Relaxed structures from a DFT study of interstitial H in amorphous InGaZnO4 of low density (5.53 g/cm³)

They can include metastable forms and reference structures, such as a clean host or a free molecule. Learned potentials proposed many of the starting structures, and made any amorphous part.

A periodic cell (24 Ga, 1 H, 24 In, 96 O and 24 Zn atoms, charge +1), relaxed in r2SCAN:
169
Lattice="13.1285 0 0 0 13.1285 0 0 0 13.1285" pbc="T T T"
O 2.862 2.375 0.063
Zn 6.181 3.576 0.071
O 7.752 0.093 0.229
Zn 1.559 0.809 0.244
O 11.839 7.065 0.193
O 1.346 7.598 0.233
Zn 0.185 10.776 0.365
In 10.027 6.113 0.453
O 11.53 11.755 0.476
O 0.493 4.263 0.644
In 5.574 9.938 0.557
Ga 6.032 0.398 0.738
O 3.074 5.423 0.692
O 6.131 7.995 0.692
O 12.979 1.54 0.818
O 3.511 9.629 0.951
O 5.128 11.947 0.966
O 5.942 5.239 1.076
Zn 9.114 8.996 1.076
Zn 0.321 6.139 1.221
Zn 9.262 2.774 1.31
O 10.632 4.333 1.314
O 7.691 10.394 1.29
H 10.907 10.65 1.522
Ga 2.107 8.596 1.609
In 3.176 11.62 1.587
Zn 3.939 1.963 1.8
O 2.623 0.474 2.018
Ga 4.32 5.23 2.03
O 9.051 7.244 1.97
O 0.659 9.809 2.001
O 10.623 9.81 1.962
Zn 0.498 2.725 2.219
Zn 12.03 8.608 2.258
O 5.749 1.24 2.35
In 6.783 6.963 2.375
O 3.922 3.611 2.817
O 12.787 6.94 2.774
O 9.678 2.507 3.104
O 2.358 7.727 3.162
O 4.86 6.487 3.288
In 7.736 10.737 3.341
O 12.767 3.872 3.439
Zn 10.866 4.065 3.407
O 7.224 8.701 3.608
O 2.975 11.021 3.582
Zn 1.819 0.27 3.779
O 7.691 5.748 3.826
O 5.839 11.539 3.81
Ga 5.968 0.291 3.899
O 1.644 2.187 3.935
Zn 1.128 10.351 3.943
In 9.431 6.909 4.184
Ga 3.699 7.524 4.316
O 11.121 8.135 4.333
O 7.75 0.258 4.369
Ga 8.847 1.756 4.511
Ga 12.852 7.368 4.54
Ga 4.376 10.765 4.706
O 9.212 10.893 4.717
O 0.757 12.149 4.671
O 4.557 1.011 4.845
In 3.744 3.045 4.799
Ga 0.535 3.337 4.922
O 10.421 5.212 4.889
Ga 7.104 4.682 5.127
O 0.642 8.869 5.06
O 4.654 8.958 5.07
Zn 10.278 9.482 5.401
O 7.894 3.01 5.46
O 5.344 4.336 5.548
In 6.723 8.687 5.621
O 9.939 0.96 5.774
Zn 9.001 12.413 5.807
O 2.038 3.998 5.854
O 0.032 6.095 5.864
O 8.752 8.038 5.928
O 3.197 6.734 5.978
O 12.457 3.188 6.275
O 4.348 11.644 6.319
Ga 1.737 5.724 6.482
Ga 1.049 12.388 6.483
Ga 4.166 0.459 6.611
O 2.299 0.592 6.716
In 11.397 5.032 6.745
O 6.99 10.52 6.697
O 7.779 5.192 6.817
Zn 0.284 9.482 6.791
O 11.419 9.909 6.891
In 11.427 1.571 7.039
O 4.038 2.479 6.992
O 12.565 12.934 7.187
Ga 8.291 3.449 7.274
Ga 5.283 3.816 7.336
O 1.509 10.84 7.33
O 6.315 7.672 7.402
Zn 2.192 2.397 7.511
O 10.059 3.402 7.663
In 4.386 7.108 7.731
Ga 5.647 11.434 7.719
In 8.37 6.941 7.753
O 9.327 11.93 7.795
O 10.615 6.716 7.868
Zn 11.33 11.668 7.873
O 5.431 0.158 7.964
Ga 8.276 10.375 8.028
O 6.732 2.998 8.138
O 1.58 5.743 8.338
O 4.591 5.14 8.404
Zn 2.881 10.261 8.54
O 0.168 8.636 8.639
In 11.149 8.676 8.578
O 2.986 8.244 8.713
O 8.981 8.867 8.802
O 0.99 2.583 8.862
O 11.948 4.801 9.022
O 4.709 10.522 9.03
O 11.374 1.25 9.102
Zn 5.936 1.609 9.249
Ga 1.427 7.403 9.166
O 7.147 11.155 9.272
O 11.524 10.632 9.546
Zn 8.516 12.665 9.471
O 8.829 6.055 9.693
In 10.799 3.103 9.772
In 0.74 4.401 9.844
Ga 10.734 5.987 9.8
Zn 0.271 10.227 9.966
In 0.122 1.15 10.142
Zn 5.94 9.517 10.087
O 4.438 2.539 10.194
O 1.968 10.936 10.178
O 8.856 2.773 10.321
O 7.1 0.547 10.397
In 4.347 4.638 10.417
O 11.063 7.665 10.568
Zn 5.789 12.183 10.634
O 6.737 7.961 10.676
O 0.787 6.864 10.831
In 8.784 8.03 10.926
O 12.626 3.007 11.067
O 2.319 4.481 11.208
In 8.325 4.582 11.245
O 4.178 6.598 11.231
O 9.394 12.403 11.232
O 1.918 0.848 11.257
O 6.222 4.675 11.444
Ga 2.462 12.171 11.353
O 4.186 12.849 11.403
O 10.551 4.833 11.478
In 11.079 11.111 11.537
O 12.394 12.915 11.465
Ga 3.843 1.577 11.641
In 8.54 1.353 11.847
O 6.264 10.631 11.805
Ga 12.65 7.825 11.867
O 12.762 9.687 11.88
In 6.032 6.671 12.244
Zn 2.575 6.767 12.171
O 9.41 9.626 12.219
O 8.363 6.466 12.391
In 8.111 11.322 12.534
O 5.344 1.829 12.886
In 11.807 3.475 12.896
O 10.44 1.715 12.966
O 8.081 3.165 13.01
Ga 2.175 4.059 13.003
Ga 11.742 0.392 13.113
O 1.768 11.909 13.098

A periodic cell (24 Ga, 1 H, 24 In, 96 O and 24 Zn atoms, charge +1), relaxed in HSE06:
169
Lattice="13.1285 0 0 0 13.1285 0 0 0 13.1285" pbc="T T T"
O 2.834 2.378 0.047
Zn 6.199 3.576 0.067
O 11.84 6.989 0.131
O 7.749 0.089 0.208
O 1.363 7.596 0.249
Zn 1.565 0.795 0.257
Zn 0.188 10.776 0.352
In 10.015 6.131 0.493
O 11.531 11.76 0.454
O 0.468 4.259 0.629
In 5.58 9.929 0.55
O 3.06 5.392 0.704
O 6.146 7.993 0.698
Ga 6.045 0.386 0.758
O 12.985 1.509 0.83
O 3.526 9.631 0.942
O 5.145 11.93 0.974
O 5.941 5.24 1.082
Zn 9.124 9.01 1.08
Zn 0.302 6.156 1.208
Zn 9.278 2.758 1.297
O 10.616 4.336 1.288
O 7.693 10.397 1.297
H 10.913 10.666 1.502
Ga 2.118 8.604 1.605
In 3.196 11.615 1.581
Zn 3.966 1.959 1.779
O 10.633 9.834 1.95
O 2.652 0.46 2.011
Ga 4.318 5.211 2.026
O 9.044 7.257 1.985
O 0.672 9.823 1.995
Zn 0.465 2.735 2.205
Zn 12.059 8.677 2.328
O 5.775 1.216 2.369
In 6.763 6.965 2.389
O 3.949 3.594 2.827
O 12.785 6.97 2.768
O 9.658 2.517 3.106
O 2.367 7.786 3.18
O 4.84 6.482 3.277
In 7.723 10.706 3.345
O 12.75 3.873 3.44
Zn 10.853 4.058 3.415
O 7.199 8.692 3.627
O 3.006 11.009 3.566
Zn 1.818 0.282 3.761
O 7.677 5.767 3.841
O 5.862 11.542 3.832
Ga 5.978 0.292 3.924
O 1.626 2.19 3.92
Zn 1.166 10.34 3.945
In 9.418 6.911 4.199
Ga 3.702 7.526 4.319
O 11.103 8.135 4.327
O 7.743 0.289 4.422
Ga 8.85 1.77 4.525
Ga 12.835 7.361 4.541
Ga 4.391 10.761 4.705
O 9.195 10.897 4.705
O 0.792 12.143 4.668
In 3.754 3.044 4.801
O 4.563 1.019 4.859
Ga 0.532 3.338 4.909
O 10.423 5.228 4.89
Ga 7.101 4.691 5.138
O 0.599 8.876 5.055
O 4.66 8.955 5.072
Zn 10.269 9.489 5.396
O 7.91 3.035 5.466
O 5.347 4.332 5.556
In 6.715 8.681 5.639
O 9.957 0.969 5.767
O 2.038 4 5.83
Zn 8.996 12.426 5.798
O 0.028 6.089 5.855
O 8.738 8.034 5.931
O 3.196 6.728 5.977
O 12.459 3.188 6.268
O 4.357 11.646 6.311
Ga 1.732 5.718 6.471
Ga 1.048 12.384 6.48
Ga 4.165 0.455 6.613
O 2.302 0.581 6.726
In 11.395 5.028 6.74
O 6.978 10.5 6.716
O 7.775 5.202 6.823
Zn 0.272 9.492 6.79
O 11.401 9.898 6.899
In 11.443 1.568 7.022
O 4.035 2.484 6.991
O 12.547 12.92 7.149
Ga 8.29 3.465 7.278
Ga 5.276 3.817 7.343
O 1.505 10.841 7.333
O 6.302 7.649 7.396
Zn 2.189 2.382 7.505
O 10.056 3.414 7.662
In 4.379 7.09 7.725
Ga 5.637 11.428 7.723
In 8.367 6.944 7.754
O 9.314 11.926 7.791
O 10.61 6.712 7.863
Zn 11.322 11.66 7.871
O 5.418 0.15 7.972
Ga 8.271 10.373 8.032
O 6.729 3.001 8.129
O 1.567 5.744 8.323
O 4.588 5.136 8.419
O 0.157 8.63 8.635
In 11.142 8.672 8.575
Zn 2.875 10.248 8.556
O 2.986 8.223 8.703
O 8.977 8.864 8.798
O 1.024 2.584 8.886
O 11.957 4.804 9.007
O 4.711 10.512 9.03
O 11.42 1.285 9.078
Zn 5.935 1.615 9.248
Ga 1.42 7.401 9.152
O 7.146 11.149 9.276
O 11.518 10.627 9.549
Zn 8.502 12.653 9.478
O 8.821 6.06 9.686
In 10.803 3.11 9.753
In 0.745 4.4 9.827
Ga 10.724 5.979 9.776
Zn 0.266 10.211 9.973
Zn 5.956 9.529 10.103
In 0.128 1.176 10.162
O 4.457 2.555 10.239
O 1.961 10.93 10.188
O 8.871 2.76 10.322
O 7.097 0.552 10.402
In 4.358 4.646 10.434
O 11.054 7.656 10.547
O 6.754 7.974 10.711
Zn 5.787 12.194 10.65
O 0.797 6.893 10.825
In 8.793 8.02 10.928
O 12.631 3.023 11.063
O 2.31 4.507 11.203
In 8.338 4.572 11.238
O 9.389 12.395 11.236
O 1.915 0.835 11.252
O 4.2 6.582 11.265
O 6.244 4.686 11.447
O 10.544 4.797 11.415
Ga 2.461 12.17 11.352
O 4.179 12.857 11.411
In 11.079 11.123 11.529
O 12.378 12.932 11.451
Ga 3.835 1.578 11.659
In 8.548 1.348 11.839
Ga 12.624 7.817 11.838
O 6.272 10.644 11.817
O 12.74 9.675 11.878
Zn 2.571 6.758 12.17
O 9.405 9.625 12.213
In 6.053 6.67 12.252
O 8.396 6.452 12.386
In 8.117 11.317 12.541
In 11.785 3.509 12.862
O 10.45 1.724 12.96
O 5.304 1.828 12.955
O 8.084 3.146 12.995
Ga 2.149 4.057 12.991
Ga 11.747 0.399 13.107
O 1.783 11.9 13.098

A periodic cell (24 Ga, 24 In, 96 O and 24 Zn atoms), relaxed in r2SCAN:
168
Lattice="13.1285 0 0 0 13.1285 0 0 0 13.1285" pbc="T T T"
O 2.809 2.397 0.062
Zn 6.159 3.544 0.086
O 11.808 6.878 0.063
O 7.672 0.064 0.223
Zn 1.533 0.807 0.245
O 1.301 7.626 0.284
In 9.978 6.021 0.401
Zn 0.104 10.787 0.451
O 11.511 11.762 0.481
In 5.529 9.934 0.618
Ga 5.948 0.329 0.746
O 0.484 4.313 0.691
O 3.09 5.435 0.672
O 6.171 7.979 0.683
O 12.951 1.584 0.81
O 4.96 11.934 0.941
Zn 9.025 8.925 0.968
O 5.932 5.208 1.084
O 3.539 9.521 1.069
Zn 0.181 6.208 1.237
O 7.563 10.363 1.236
Zn 9.264 2.752 1.32
O 10.644 4.292 1.312
In 3.002 11.522 1.596
Ga 2.045 8.584 1.692
Zn 3.935 1.914 1.788
O 9.065 7.142 1.93
O 2.577 0.463 1.994
Ga 4.306 5.203 2.028
O 0.998 10.131 2.029
Zn 0.535 2.727 2.242
O 10.043 9.853 2.294
O 5.752 1.174 2.368
In 6.78 6.904 2.355
Zn 11.374 8.638 2.551
O 12.689 7.284 2.678
O 3.922 3.578 2.806
O 9.685 2.516 3.123
O 2.257 7.667 3.244
In 8.13 10.533 3.23
O 4.828 6.492 3.259
O 12.791 3.915 3.439
Zn 10.874 4.07 3.415
O 7.397 8.547 3.643
O 3.031 11.217 3.688
Zn 1.914 0.243 3.809
O 7.67 5.659 3.795
O 6.047 11.439 3.811
Ga 6.039 0.194 3.891
O 1.653 2.183 3.962
Zn 1.165 10.461 4.009
In 9.324 6.913 4.221
Ga 3.693 7.529 4.309
O 7.781 0.313 4.461
Ga 12.916 7.456 4.493
O 11.081 8.069 4.508
Ga 8.88 1.788 4.556
Ga 4.503 10.805 4.663
O 0.721 12.234 4.721
O 4.607 0.969 4.838
In 3.754 3.003 4.794
Ga 0.554 3.363 4.929
O 10.381 5.216 4.883
O 4.696 8.969 4.977
O 9.146 10.846 4.952
Ga 7.088 4.658 5.141
O 0.612 8.974 5.076
O 7.909 3.019 5.511
O 5.327 4.328 5.549
In 6.74 8.755 5.612
Zn 10.257 9.45 5.55
O 9.987 0.977 5.802
O 2.059 4.021 5.849
O 0.062 6.131 5.783
Zn 8.955 12.467 5.86
O 3.205 6.769 5.987
O 8.733 8.033 5.995
O 12.444 3.232 6.26
O 4.413 11.631 6.314
Ga 1.744 5.746 6.464
Ga 1.058 12.415 6.523
Ga 4.207 0.435 6.598
O 2.344 0.583 6.747
In 11.392 5.079 6.72
O 7.738 5.207 6.83
Zn 0.282 9.517 6.837
O 6.98 10.51 6.777
O 4.053 2.473 6.989
O 11.438 9.951 6.97
In 11.453 1.61 7.071
Ga 8.284 3.478 7.316
Ga 5.274 3.827 7.345
O 1.55 10.851 7.314
O 12.611 12.973 7.312
O 6.294 7.697 7.38
Zn 2.234 2.375 7.555
O 10.052 3.45 7.692
In 4.387 7.12 7.739
In 8.326 6.954 7.774
Ga 5.648 11.437 7.757
O 10.611 6.733 7.873
Zn 11.327 11.713 7.948
O 9.324 11.963 7.856
O 5.447 0.165 7.982
Ga 8.284 10.396 8.076
O 6.717 3.026 8.174
O 1.558 5.769 8.321
O 4.566 5.148 8.411
In 11.152 8.687 8.622
Zn 2.877 10.276 8.56
O 2.996 8.258 8.727
O 0.174 8.656 8.675
O 0.956 2.591 8.827
O 8.981 8.871 8.827
O 11.948 4.813 9.017
O 11.331 1.28 9.123
O 4.694 10.563 9.081
Ga 1.438 7.418 9.18
Zn 5.918 1.62 9.272
O 7.152 11.146 9.334
Zn 8.489 12.69 9.508
O 11.507 10.637 9.606
O 8.8 6.039 9.671
In 10.765 3.125 9.808
In 0.726 4.407 9.829
Ga 10.71 5.98 9.779
Zn 0.247 10.224 10.049
In 0.094 1.158 10.126
Zn 5.917 9.517 10.118
O 4.412 2.555 10.202
O 1.943 10.944 10.178
O 8.808 2.732 10.317
O 7.059 0.546 10.427
In 4.304 4.653 10.428
O 11.043 7.649 10.565
O 6.704 7.927 10.638
Zn 5.75 12.169 10.65
O 0.814 6.892 10.85
In 8.751 8.008 10.906
O 12.623 3.023 11.071
O 1.892 0.878 11.232
O 2.288 4.468 11.202
In 8.268 4.55 11.211
O 4.14 6.613 11.248
Ga 2.434 12.198 11.34
O 9.36 12.393 11.268
O 10.49 4.782 11.428
O 4.153 12.881 11.371
O 6.176 4.662 11.453
O 12.361 12.94 11.45
Ga 3.798 1.597 11.647
In 11.052 11.115 11.594
O 6.195 10.609 11.824
In 8.507 1.335 11.879
Ga 12.634 7.808 11.869
O 12.724 9.664 11.939
In 6.005 6.666 12.242
Zn 2.558 6.82 12.228
O 9.368 9.588 12.205
O 8.322 6.435 12.353
In 8.057 11.296 12.53
O 5.276 1.817 12.936
In 11.843 3.439 12.925
O 10.415 1.703 12.976
O 8.063 3.159 13.025
Ga 2.142 4.09 13.011
O 1.712 11.926 13.047
Ga 11.728 0.385 13.119

A periodic cell (24 Ga, 1 H, 24 In, 96 O and 24 Zn atoms, net moment 1 μB), relaxed in r2SCAN:
169
Lattice="13.1285 0 0 0 13.1285 0 0 0 13.1285" pbc="T T T"
Ga 11.552 0.317 0.046
O 1.667 11.822 0.019
O 2.831 2.29 0.103
Zn 6.177 3.565 0.106
O 7.722 0.128 0.16
O 1.253 7.605 0.244
Zn 1.494 0.739 0.331
Zn 0.015 10.708 0.34
O 11.236 11.58 0.401
In 5.604 9.92 0.515
Ga 6.023 0.396 0.73
O 0.447 4.049 0.716
O 2.836 5.386 0.812
In 10.06 6.483 0.776
O 6.084 7.986 0.77
O 10.842 8.453 0.897
O 3.491 9.616 0.891
Zn 9.783 9.998 0.883
O 5.16 11.909 0.98
O 12.898 1.022 1.102
O 5.83 5.209 1.1
O 7.86 10.544 1.137
Zn 9.353 2.839 1.236
O 10.606 4.442 1.301
Zn 0.488 6.019 1.296
Ga 2.068 8.633 1.566
In 3.184 11.597 1.552
Zn 3.91 1.932 1.859
Zn 13.01 2.603 2.03
Ga 4.209 5.181 2.049
O 0.548 9.785 2.014
O 2.629 0.43 2.055
O 5.736 1.224 2.348
Zn 12.08 8.564 2.32
O 8.795 6.559 2.38
In 6.721 6.953 2.48
H 10.053 10.346 2.52
O 12.725 6.743 2.785
O 3.88 3.564 2.863
O 9.627 2.629 3.091
O 2.288 7.796 3.141
In 7.761 10.764 3.22
O 4.74 6.471 3.254
Zn 10.833 4.186 3.377
O 12.694 3.619 3.5
O 7.23 8.806 3.522
O 3.013 10.965 3.54
Zn 1.798 0.2 3.776
O 5.897 11.583 3.786
Ga 5.998 0.328 3.922
Zn 1.184 10.293 3.957
O 11.09 8.223 4.167
In 9.357 6.931 4.335
Ga 3.634 7.542 4.294
O 7.764 0.384 4.418
Ga 8.843 1.903 4.532
O 1.803 1.952 4.473
O 7.234 6.359 4.534
Ga 12.783 7.332 4.515
Ga 4.449 10.742 4.642
O 9.303 10.99 4.566
O 0.815 12.062 4.732
O 4.617 1.011 4.92
In 3.666 3.017 4.875
O 10.417 5.256 4.929
Ga 0.592 3.237 4.956
O 0.588 8.828 5.022
O 4.687 8.933 4.971
Zn 10.288 9.548 5.349
Ga 6.973 4.806 5.369
O 7.906 3.181 5.485
In 6.729 8.539 5.523
O 2.022 4.266 5.555
O 5.234 4.32 5.669
Zn 9.029 12.49 5.716
O 9.955 1.057 5.76
O 13.071 6.216 5.958
O 3.144 6.868 6.003
O 8.817 8.184 6.014
O 12.511 3.214 6.332
O 4.386 11.569 6.279
Ga 1.688 5.802 6.443
Ga 1.077 12.318 6.542
Ga 4.196 0.37 6.623
O 7.004 10.453 6.594
In 11.414 5.018 6.775
Zn 0.289 9.397 6.777
O 11.43 9.873 6.85
In 11.466 1.587 7.046
O 2.396 0.348 7.08
O 3.943 2.436 7.066
O 7.675 5.187 7.077
O 12.566 12.928 7.145
O 1.5 10.737 7.35
Ga 8.251 3.442 7.368
Ga 5.19 3.756 7.434
O 6.285 7.738 7.431
O 10.037 3.394 7.671
In 4.38 7.073 7.728
Ga 5.703 11.359 7.655
O 9.317 11.923 7.683
In 8.317 7.003 7.82
Zn 11.326 11.65 7.784
Zn 2.302 2.096 7.892
O 10.556 6.712 7.852
Ga 8.313 10.322 7.901
O 5.474 0.085 7.958
O 6.664 2.885 8.115
O 1.624 5.734 8.312
O 4.581 5.13 8.487
O 0.163 8.566 8.625
In 11.143 8.662 8.562
Zn 2.891 10.265 8.577
O 3.038 8.245 8.77
O 9.004 8.887 8.819
O 0.935 2.552 8.947
O 11.96 4.82 8.962
O 11.373 1.258 9.12
O 4.721 10.608 9.076
Ga 1.469 7.386 9.157
O 7.183 11.058 9.177
Zn 5.901 1.558 9.289
Zn 8.409 12.655 9.364
O 11.583 10.634 9.454
Ga 10.685 6 9.715
O 8.767 6.141 9.731
In 10.723 3.098 9.753
In 0.726 4.427 9.828
Zn 5.986 9.483 10.037
Zn 0.28 10.105 9.992
O 4.362 2.503 10.207
O 8.72 2.775 10.242
O 1.944 10.903 10.206
In 0.026 1.192 10.288
O 6.976 0.421 10.409
In 4.323 4.625 10.496
Zn 5.536 12.113 10.462
O 11.07 7.638 10.561
O 0.849 6.831 10.813
O 6.752 7.966 10.756
In 8.819 8.03 11.006
O 12.597 3.093 11.117
O 9.369 12.532 11.08
O 10.435 4.732 11.177
O 1.821 0.818 11.329
O 2.286 4.43 11.261
In 8.304 4.623 11.284
O 4.156 6.556 11.36
In 11.019 11.164 11.363
Ga 2.349 12.14 11.413
O 6.208 4.695 11.478
O 4.08 12.817 11.481
O 12.332 12.88 11.558
Ga 3.805 1.545 11.69
O 6.138 10.635 11.73
In 8.51 1.393 11.797
Ga 12.641 7.704 11.908
O 12.715 9.585 11.852
O 9.376 9.854 11.974
Zn 2.491 6.722 12.182
In 6.043 6.676 12.312
In 7.968 11.445 12.271
O 8.469 6.495 12.487
In 11.75 4.092 12.715
O 5.324 1.827 12.883
O 12.043 6.276 12.944
O 10.386 1.721 12.967
O 8.065 3.193 12.984
Ga 2.108 3.95 13.041

A periodic cell (24 Ga, 1 H, 24 In, 96 O and 24 Zn atoms, net moment 1 μB), relaxed in HSE06:
169
Lattice="13.1285 0 0 0 13.1285 0 0 0 13.1285" pbc="T T T"
O 1.678 11.835 0.019
O 7.653 0.112 0.107
Ga 11.552 0.296 0.053
O 2.759 2.279 0.072
Zn 6.187 3.555 0.096
Zn 1.482 0.722 0.34
O 1.246 7.559 0.257
In 5.384 9.842 0.314
Zn 0.045 10.699 0.314
O 11.281 11.551 0.406
Ga 5.987 0.342 0.735
O 0.427 4.05 0.684
O 2.843 5.349 0.807
In 10.022 6.471 0.771
O 6.119 8.032 0.75
O 3.377 9.626 0.796
Zn 9.955 10 0.765
O 10.812 8.395 0.991
O 5.193 11.806 1.014
O 12.885 0.996 1.117
O 5.838 5.223 1.087
Zn 9.362 2.819 1.214
O 8.227 10.678 1.213
O 10.604 4.43 1.27
Zn 0.453 5.995 1.282
Ga 2.026 8.611 1.557
In 3.188 11.599 1.56
Zn 3.946 1.935 1.802
O 2.658 0.424 2.049
Zn 12.989 2.62 1.985
Ga 4.219 5.158 2.03
O 0.537 9.775 2
Zn 12.13 8.508 2.309
O 5.758 1.159 2.361
O 8.749 6.496 2.369
In 6.705 6.958 2.465
O 12.788 6.726 2.82
O 3.924 3.542 2.854
O 9.602 2.612 3.083
In 7.649 10.741 3.134
O 4.722 6.481 3.213
O 2.314 7.921 3.182
Zn 10.816 4.162 3.372
O 12.671 3.586 3.49
O 7.303 8.797 3.54
O 3.041 10.937 3.521
Zn 1.79 0.222 3.759
O 5.907 11.586 3.833
Zn 1.214 10.251 3.945
Ga 5.991 0.33 3.953
H 10.103 11.509 3.962
O 11.062 8.19 4.147
In 9.332 6.898 4.301
Ga 3.652 7.537 4.295
O 7.745 0.386 4.504
Ga 8.85 1.906 4.543
O 1.8 1.958 4.482
O 7.204 6.37 4.532
Ga 12.76 7.318 4.539
O 9.412 11.059 4.464
Ga 4.445 10.727 4.652
O 0.839 12.044 4.7
O 4.613 1.018 4.929
In 3.657 3.016 4.862
Ga 0.584 3.246 4.936
O 10.415 5.258 4.918
O 0.519 8.839 5.028
O 4.725 8.924 4.952
Ga 6.957 4.809 5.359
Zn 10.312 9.429 5.414
O 7.908 3.191 5.476
O 2.017 4.285 5.509
In 6.738 8.531 5.526
O 9.98 1.023 5.723
O 5.228 4.31 5.66
Zn 8.853 12.559 5.864
O 13.069 6.206 5.969
O 3.156 6.865 6
O 8.822 8.182 5.984
O 12.507 3.21 6.317
O 4.404 11.562 6.277
Ga 1.693 5.799 6.434
O 7.071 10.495 6.539
Ga 1.078 12.306 6.511
Ga 4.196 0.368 6.62
In 11.408 5.01 6.765
Zn 0.296 9.4 6.794
O 11.419 9.874 6.874
In 11.475 1.58 7.016
O 2.398 0.33 7.055
O 3.925 2.446 7.06
O 7.677 5.204 7.051
O 12.558 12.919 7.081
O 1.513 10.742 7.337
Ga 8.241 3.462 7.355
Ga 5.168 3.761 7.426
O 6.297 7.763 7.435
Ga 5.729 11.37 7.641
O 10.024 3.385 7.652
In 4.394 7.072 7.722
O 9.313 11.919 7.684
O 10.557 6.712 7.838
In 8.328 6.999 7.812
Zn 11.341 11.658 7.793
O 5.496 0.095 7.926
Zn 2.279 2.065 7.869
Ga 8.329 10.304 7.894
O 6.655 2.911 8.101
O 1.618 5.73 8.299
O 4.582 5.137 8.489
O 0.171 8.56 8.626
In 11.157 8.654 8.585
Zn 2.897 10.26 8.582
O 3.049 8.232 8.756
O 9.016 8.871 8.793
O 11.953 4.807 8.944
O 0.946 2.544 8.956
O 11.399 1.264 9.083
Ga 1.48 7.378 9.146
O 4.733 10.629 9.059
O 7.179 11.04 9.13
Zn 5.901 1.58 9.275
O 11.605 10.636 9.449
Zn 8.38 12.633 9.392
In 10.717 3.083 9.723
Ga 10.675 5.985 9.691
O 8.759 6.135 9.715
In 0.722 4.412 9.799
Zn 6.011 9.485 9.997
Zn 0.291 10.079 10.017
O 4.378 2.51 10.248
O 8.733 2.748 10.244
O 1.961 10.873 10.227
In 0.017 1.204 10.294
O 6.949 0.424 10.391
In 4.328 4.633 10.497
O 11.077 7.613 10.539
Zn 5.525 12.128 10.462
O 0.864 6.851 10.806
O 6.747 7.975 10.773
In 8.81 8.008 10.99
O 12.578 3.096 11.105
O 10.42 4.717 11.14
O 9.34 12.512 11.095
O 2.275 4.453 11.241
O 1.818 0.792 11.283
In 8.3 4.596 11.264
In 11.011 11.188 11.328
O 4.178 6.545 11.392
Ga 2.35 12.134 11.409
O 6.214 4.684 11.472
O 4.079 12.81 11.525
O 12.308 12.89 11.55
Ga 3.775 1.54 11.697
O 6.16 10.643 11.704
In 8.507 1.366 11.792
Ga 12.632 7.683 11.88
O 12.704 9.56 11.853
O 9.387 9.843 11.874
Zn 2.485 6.698 12.168
In 6.07 6.659 12.317
In 7.989 11.398 12.34
O 8.465 6.474 12.463
In 11.744 4.139 12.674
O 12.02 6.277 12.926
O 10.341 1.646 12.992
O 5.233 1.822 12.991
O 8.059 3.169 12.961
Ga 2.089 3.95 13.014
